Relaxed crystal structures

CaTcRuP2 (I-4m2), relaxed in r2SCAN:
{"group": "I-4m2", "cell": {"a": 4.101, "c": 9.778}, "sites": [["Ca", "2a", 0, 0, 0], ["Ru", "2c", 0, 0.5, 0.25], ["Tc", "2d", 0, 0.5, 0.75], ["P", "4e", 0, 0, 0.3629]]}

Ru2GaAl2 (I4/mmm), relaxed in r2SCAN:
{"group": "I4/mmm", "cell": {"a": 3.089, "c": 14.232}, "sites": [["Ga", "2a", 0, 0, 0], ["Ru", "4e", 0, 0, 0.3938], ["Al", "4e", 0, 0, 0.1947]]}

MgRu2Al2 (I4/mmm), relaxed in r2SCAN:
{"group": "I4/mmm", "cell": {"a": 3.154, "c": 14.469}, "sites": [["Mg", "2a", 0, 0, 0], ["Ru", "4e", 0, 0, 0.3834], ["Al", "4e", 0, 0, 0.196]]}

ScRu2Al2 (I4/mmm), relaxed in PBEsol:
{"group": "I4/mmm", "cell": {"a": 3.167, "c": 14.67}, "sites": [["Sc", "2a", 0, 0, 0], ["Ru", "4e", 0, 0, 0.3852], ["Al", "4e", 0, 0, 0.1963]]}

TaRu2Al2 (I4/mmm), relaxed in PBEsol:
{"group": "I4/mmm", "cell": {"a": 3.07, "c": 15.172}, "sites": [["Ta", "2a", 0, 0, 0], ["Ru", "4e", 0, 0, 0.3875], ["Al", "4e", 0, 0, 0.1971]]}

Ru2GaAl2 (I4mm), relaxed in r2SCAN:
{"group": "I4mm", "cell": {"a": 3.085, "c": 14.247}, "sites": [["Ru", "2a", 0, 0, 0], ["Ru", "2a", 0, 0, 0.2108], ["Ga", "2a", 0, 0, 0.4082], ["Al", "2a", 0, 0, 0.6045], ["Al", "2a", 0, 0, 0.7993]]}
